Relaxed point defects in Bi5As11O23 (P1)

Each is one defect in a periodic cell, named by the atoms that it adds and removes. Nearby atoms may have rearranged, and its site needn't be the most stable one. Unless it was free, the lattice is the bulk crystal's, which may come from another functional.

One Bi vacancy (As33Bi14O69, net moment 1 μB), relaxed in r2SCAN+rVV10:
116
Lattice="-5.4895 0.0104 -10.6564 -10.931 -12.5862 -21.3166 -2.5233 -0.0393 21.3098" pbc="T T T"
O -15.193 -11.184 -27.914
O -13.057 -10.013 -23.877
As -13.106 -11.482 -22.892
O -14.83 -11.502 -22.379
O -12.6 -10.874 -21.272
As -15.374 -10.732 -20.823
As -10.859 -10.716 -20.82
As -10.607 -7.669 -20.162
O -10.758 -8.654 -18.747
Bi -12.692 -7.897 -17.914
As -12.607 -11.054 -17.698
O -14.255 -11.38 -17.106
O -11.955 -10.931 -16.045
O -10.214 -8.915 -15.975
As -10.218 -10.675 -15.598
As -14.845 -10.807 -15.467
As -10.082 -7.515 -14.915
Bi -8.136 -4.44 -14.515
O -11.797 -7.474 -14.326
O -9.539 -8.245 -13.385
O -11.994 -9.912 -13.26
As -7.833 -8.283 -12.817
As -12.317 -8.211 -12.734
O -8.473 -5.241 -12.513
As -16.648 -11.489 -12.295
As -12.118 -11.398 -12.306
As -10.199 -5.314 -12.117
O -13.85 -11.288 -11.83
O -5.904 -3.908 -11.084
O -16.126 -10.934 -10.674
O -11.611 -10.849 -10.662
O -9.618 -9.075 -10.743
O -14.265 -9.147 -10.164
As -14.393 -10.931 -10.133
O -6.006 -1.188 -9.765
As -9.637 -7.601 -9.688
O -6.813 -7.1 -9.277
Bi -7.615 -4.6 -9.262
O -11.33 -7.528 -9.222
O -5.625 -4.494 -8.358
O -7.864 -2.624 -8.382
O -10.139 -4.641 -8.311
O -9.142 -8.388 -8.161
O -15.887 -9.65 -7.953
O -13.744 -7.913 -7.818
Bi -11.724 -8.325 -7.233
O -8.019 -5.56 -7.237
As -15.989 -11.201 -7.115
As -11.593 -11.214 -7.09
As -9.746 -5.379 -6.76
As -5.201 -5.288 -6.828
O -13.27 -11.468 -6.462
Bi -5.162 -1.893 -6.505
O -7.61 -1.737 -5.757
O -9.654 -3.919 -5.745
O -5.324 -3.883 -5.738
O -3.132 -1.758 -5.715
O -11.027 -10.865 -5.379
O -15.51 -10.728 -5.439
O -13.372 -9.102 -5.24
O -9.067 -9.051 -5.219
As -13.829 -10.831 -4.845
O -5.501 -1.156 -4.501
As -13.588 -7.609 -4.288
As -9.098 -7.595 -4.179
As -7.232 -1.052 -4.15
As -2.716 -1.023 -4.142
Bi -7.15 -4.505 -3.806
O -10.809 -7.603 -3.683
O -7.39 -2.519 -3.119
O -2.745 -2.481 -3.09
O -9.61 -4.655 -2.975
O -5.121 -4.504 -3.001
O -13.085 -8.195 -2.669
O -11.11 -9.998 -2.583
O -8.555 -8.233 -2.605
As -11.4 -8.286 -2.082
O -11.998 -5.27 -1.812
O -7.474 -5.281 -1.797
As -9.19 -5.363 -1.386
O -12.876 -11.491 -1.112
Bi -4.674 -1.934 -1.126
O -9.311 -3.886 -0.374
O -4.823 -3.915 -0.362
O -7.148 -1.741 -0.418
O -2.64 -1.796 -0.321
O -13.233 -9.057 -0.075
O -5.035 -1.201 0.871
As -6.767 -1.159 1.239
As -2.24 -1.145 1.302
Bi -6.693 -4.692 1.535
Bi -11.124 -4.552 1.467
As -9.603 -8.271 1.838
O -6.922 -2.668 2.182
O -9.122 -4.792 2.282
O -11.506 -5.31 3.472
O -7.021 -5.301 3.593
As -8.764 -5.387 3.936
Bi -8.66 -1.901 4.106
Bi -4.145 -1.948 4.1
O -8.918 -3.852 4.875
O -6.637 -1.912 4.933
O -4.511 -1.152 6.103
As -6.24 -1.112 6.481
O -9.815 -7.73 6.841
Bi -6.147 -4.52 6.853
O -8.616 -4.695 7.584
O -6.321 -2.541 7.576
As -8.242 -5.403 9.186
Bi -8.217 -1.943 9.524
Bi -3.688 -1.948 9.453
O -6.179 -1.893 10.312
O -4.041 -1.143 11.435
As -5.755 -1.146 11.88
O -5.761 -2.609 12.918
O -3.522 -1.064 16.745
